Relaxed structures: P6/mmm YSi2(10-11) on Pca21 ZrO2(100)

5 cells of YSi2(10-11) on 4 of ZrO2(100), with [10-1-2] along [001]; the film is strained by −0.4% and −4.2% in the plane and +2.0% along its normal. The learned potential PET-MAD placed the film on the substrate, for up to three pairs of terminations. DFT then relaxed up to 6 Å on each side of the interface, with the rest of the substrate held and the rest of the film rigid, and the same atoms of each slab alone.

The interface (112 O, 50 Si, 25 Y and 56 Zr atoms), relaxed in r2SCAN+rVV10:
243
Lattice="0 10.1708 0 -10.1283 -5.0854 0 0 0 44.8" pbc="T T F"
O -10.102 -1.249 6.799
O -5.038 -1.249 6.799
O -10.102 3.837 6.799
O -5.038 3.837 6.799
O -7.619 1.144 6.981
O -2.555 1.144 6.981
O -7.619 6.23 6.981
O -2.555 6.23 6.981
Zr -8.912 -2.531 7.749
Zr -8.912 2.555 7.749
Zr -3.848 2.555 7.749
Zr -3.848 7.64 7.749
Zr -6.298 -0.049 7.905
Zr -1.234 -0.049 7.905
Zr -6.298 5.036 7.905
Zr -1.234 5.036 7.905
O -7.389 -1.601 8.604
O -7.389 3.485 8.604
O -2.325 3.485 8.604
O -2.325 8.57 8.604
O -10.031 -3.818 8.86
O -10.031 1.267 8.86
O -4.967 1.267 8.86
O -4.967 6.352 8.86
O -10.017 -1.285 9.397
O -4.953 -1.285 9.397
O -10.017 3.8 9.397
O -4.953 3.8 9.397
O -7.363 0.863 9.726
O -2.299 0.863 9.726
O -7.363 5.948 9.726
O -2.299 5.948 9.726
Zr -6.277 -2.542 10.345
Zr -6.277 2.543 10.345
Zr -1.213 2.543 10.345
Zr -1.213 7.628 10.345
Zr -8.939 -0.021 10.633
Zr -3.875 -0.021 10.633
Zr -8.939 5.065 10.633
Zr -3.875 5.065 10.633
O -7.923 -1.774 11.229
O -7.923 3.311 11.229
O -2.859 3.311 11.229
O -2.859 8.397 11.229
O -5.242 1.264 11.647
O -0.178 1.264 11.647
O -5.242 6.349 11.647
O -0.178 6.349 11.647
O -5.248 -1.283 11.968
O -5.248 3.803 11.968
O -0.184 3.803 11.968
O -0.184 8.888 11.968
O -7.954 0.709 12.439
O -2.889 0.709 12.439
O -7.954 5.795 12.439
O -2.889 5.795 12.439
Zr -8.949 -2.534 12.975
Zr -8.949 2.551 12.975
Zr -3.885 2.551 12.975
Zr -3.885 7.636 12.975
Zr -6.244 0.008 13.3
Zr -1.179 0.008 13.3
Zr -6.244 5.094 13.3
Zr -1.179 5.094 13.3
O -7.239 -1.833 13.836
O -7.239 3.252 13.836
O -2.175 3.252 13.836
O -2.175 8.337 13.836
O -9.934 -3.814 14.363
O -9.934 1.271 14.363
O -4.869 1.272 14.363
O -4.869 6.357 14.363
O -9.934 -1.271 14.548
O -4.869 -1.271 14.548
O -9.934 3.814 14.548
O -4.869 3.814 14.548
O -7.239 0.709 15.075
O -2.175 0.709 15.075
O -7.239 5.795 15.075
O -2.175 5.795 15.075
Zr -6.244 -2.534 15.611
Zr -6.244 2.551 15.611
Zr -1.179 2.551 15.611
Zr -1.179 7.636 15.611
Zr -8.949 0.008 15.936
Zr -3.885 0.008 15.936
Zr -8.949 5.094 15.936
Zr -3.885 5.094 15.936
O -7.954 -1.833 16.472
O -7.954 3.252 16.472
O -2.889 3.252 16.472
O -2.889 8.337 16.472
O -5.259 1.272 16.999
O -0.195 1.272 16.999
O -5.259 6.357 16.999
O -0.195 6.357 16.999
O -5.259 -1.271 17.184
O -5.259 3.814 17.184
O -0.195 3.814 17.184
O -0.195 8.9 17.184
O -7.954 0.709 17.711
O -2.889 0.709 17.711
O -7.954 5.795 17.711
O -2.889 5.795 17.711
Zr -8.949 -2.534 18.247
Zr -8.949 2.551 18.247
Zr -3.885 2.551 18.247
Zr -3.885 7.636 18.247
Zr -6.244 0.008 18.572
Zr -1.179 0.008 18.572
Zr -6.244 5.094 18.572
Zr -1.179 5.094 18.572
O -7.239 -1.833 19.108
O -7.239 3.252 19.108
O -2.175 3.252 19.108
O -2.175 8.337 19.108
O -9.93 -3.813 19.637
O -9.955 1.262 19.572
O -4.875 1.27 19.565
O -4.883 6.348 19.664
O -9.905 -1.281 19.803
O -4.848 -1.285 19.752
O -9.945 3.815 19.868
O -4.864 3.81 19.934
O -7.256 0.747 20.307
O -2.179 0.785 20.326
O -2.241 5.807 20.347
O -7.268 5.808 20.367
Zr -6.222 -2.582 20.856
Zr -6.29 2.561 20.909
Zr -1.153 2.564 20.868
Zr -1.189 7.6 20.893
Zr -3.888 0.028 21.091
Zr -8.953 0.03 21.174
Zr -8.954 5.075 21.261
Zr -3.903 5.1 21.353
O -7.918 3.331 21.796
O -2.702 8.556 21.872
O -7.744 -1.653 21.953
O -2.723 3.419 22.015
O -5.245 1.234 22.085
O -0.135 6.362 22.098
O -5.14 -1.338 22.216
O -0.213 1.26 22.272
O -0.131 3.798 22.358
O -5.27 6.348 22.405
O -0.12 8.864 22.56
O -5.307 3.79 22.699
O -2.98 0.82 22.948
O -7.94 0.858 22.913
O -7.926 5.909 23.034
O -2.808 5.987 22.964
Zr -6.393 -0.355 23.482
Zr -9.016 2.411 23.536
Zr -8.997 -2.547 23.648
Zr -4.075 2.36 23.615
Zr -3.816 7.711 23.551
Zr -1.367 -0.1 23.67
Zr -1.462 4.644 23.728
Zr -6.434 5.064 24.012
O -7.602 3.509 24.525
O -2.2 8.466 24.54
O -7.611 -1.447 24.611
O -5.649 1.287 24.577
O -3.074 3.74 24.643
O -0.185 6.125 24.605
O -5.024 -1.336 24.723
O -0.283 3.378 24.835
Si -10.007 -4.746 25.802
Si -9.931 1.348 26.229
Si -5.815 1.525 26.243
Si -3.891 6.334 26.237
Si -1.976 1.274 26.276
Si -8.005 -3.839 26.453
Y -6.049 -1.717 26.606
Y -7.97 3.446 26.814
Y -1.917 8.508 26.79
Y -3.73 3.459 26.93
Si -5.883 5.46 26.936
Y -10.009 -1.77 26.982
Si -7.883 0.564 27.092
Si -3.967 0.499 27.277
Si -1.779 5.632 27.269
Si -9.988 4.231 28.909
Si -7.943 -0.879 28.971
Si -5.912 4.149 28.996
Si -3.916 -0.979 29.055
Si -1.836 4.173 29.103
Y -7.919 -3.877 29.546
Y -1.927 1.233 29.541
Y -3.886 6.304 29.457
Y -9.919 1.222 29.601
Y -5.925 1.228 29.592
Si -5.968 -1.729 29.826
Si -9.931 -1.738 29.908
Si -7.971 3.414 29.916
Si -3.884 3.416 29.943
Si -1.838 8.494 29.903
Si -9.959 -3.17 31.703
Si -7.934 1.915 31.703
Si -3.882 1.915 31.703
Si -5.908 7 31.703
Si -1.857 7 31.703
Y -7.934 -1 32.151
Y -3.882 -1 32.151
Y -9.959 4.085 32.151
Y -5.908 4.085 32.151
Y -1.857 4.085 32.151
Si -7.934 -3.916 32.599
Si -9.959 1.169 32.599
Si -5.908 1.169 32.599
Si -1.857 1.17 32.599
Si -3.882 6.255 32.599
Si -9.958 -0.355 34.36
Si -5.907 -0.355 34.36
Si -1.855 -0.355 34.36
Si -7.932 4.73 34.36
Si -3.881 4.73 34.36
Y -9.959 -3.269 34.797
Y -7.933 1.816 34.797
Y -3.882 1.816 34.797
Y -5.907 6.902 34.797
Y -1.856 6.902 34.797
Si -7.934 -1.139 35.215
Si -3.883 -1.139 35.215
Si -9.96 3.946 35.215
Si -5.908 3.946 35.215
Si -1.857 3.946 35.215
Si -7.931 -2.483 37.166
Si -9.957 2.603 37.166
Si -5.905 2.603 37.166
Si -1.854 2.603 37.166
Si -3.88 7.688 37.166
Y -9.963 -0.324 37.304
Y -5.911 -0.324 37.304
Y -1.86 -0.324 37.304
Y -7.937 4.761 37.304
Y -3.886 4.761 37.304
Si -9.959 -3.3 38.061
Si -7.933 1.785 38.061
Si -3.882 1.785 38.061
Si -5.907 6.87 38.061
Si -1.856 6.87 38.061

The strained slab of P6/mmm YSi2(10-11) alone (50 Si and 25 Y atoms), relaxed in r2SCAN+rVV10:
75
Lattice="0 10.1708 0 -10.1283 -5.0854 0 0 0 25.6" pbc="T T F"
Si -8.096 -3.737 6.927
Si -10.122 1.349 6.927
Si -6.07 1.349 6.926
Si -2.019 1.35 6.926
Si -4.044 6.435 6.926
Si -10.121 -4.647 7.706
Y -10.125 -1.677 7.661
Y -6.074 -1.677 7.661
Si -8.096 0.438 7.706
Si -4.045 0.438 7.706
Y -8.099 3.408 7.661
Y -4.048 3.409 7.661
Si -6.071 5.524 7.707
Si -2.019 5.524 7.706
Y -2.022 8.494 7.661
Si -8.09 -0.855 9.721
Si -4.039 -0.855 9.721
Si -10.116 4.23 9.721
Si -6.065 4.23 9.721
Si -2.013 4.23 9.721
Y -8.097 -3.825 10.163
Y -10.123 1.26 10.163
Y -6.072 1.26 10.162
Y -2.02 1.26 10.162
Y -4.046 6.346 10.162
Si -10.12 -1.682 10.566
Si -6.069 -1.682 10.566
Si -8.095 3.404 10.566
Si -4.043 3.404 10.566
Si -2.017 8.489 10.566
Si -10.113 -3.169 12.351
Si -8.087 1.917 12.351
Si -4.036 1.917 12.351
Si -6.062 7.002 12.351
Si -2.01 7.002 12.351
Y -8.087 -0.999 12.8
Y -4.036 -0.999 12.8
Y -10.113 4.087 12.8
Y -6.062 4.087 12.8
Y -2.01 4.087 12.8
Si -8.087 -3.914 13.248
Si -10.113 1.171 13.248
Si -6.062 1.171 13.248
Si -2.01 1.171 13.248
Si -4.036 6.257 13.248
Si -10.112 -0.353 15.009
Si -6.06 -0.353 15.009
Si -2.009 -0.353 15.009
Si -8.086 4.732 15.009
Si -4.035 4.732 15.009
Y -10.112 -3.267 15.446
Y -8.087 1.818 15.446
Y -4.035 1.818 15.446
Y -6.061 6.904 15.446
Y -2.01 6.904 15.446
Si -8.088 -1.137 15.864
Si -4.036 -1.137 15.864
Si -10.113 3.948 15.864
Si -6.062 3.948 15.864
Si -2.011 3.948 15.864
Si -8.085 -2.481 17.814
Si -10.111 2.605 17.814
Si -6.059 2.605 17.814
Si -2.008 2.605 17.814
Si -4.034 7.69 17.814
Y -10.116 -0.322 17.953
Y -6.065 -0.322 17.953
Y -2.014 -0.322 17.953
Y -8.091 4.763 17.953
Y -4.039 4.763 17.953
Si -10.112 -3.298 18.71
Si -8.087 1.787 18.71
Si -4.035 1.787 18.71
Si -6.061 6.872 18.71
Si -2.01 6.872 18.71
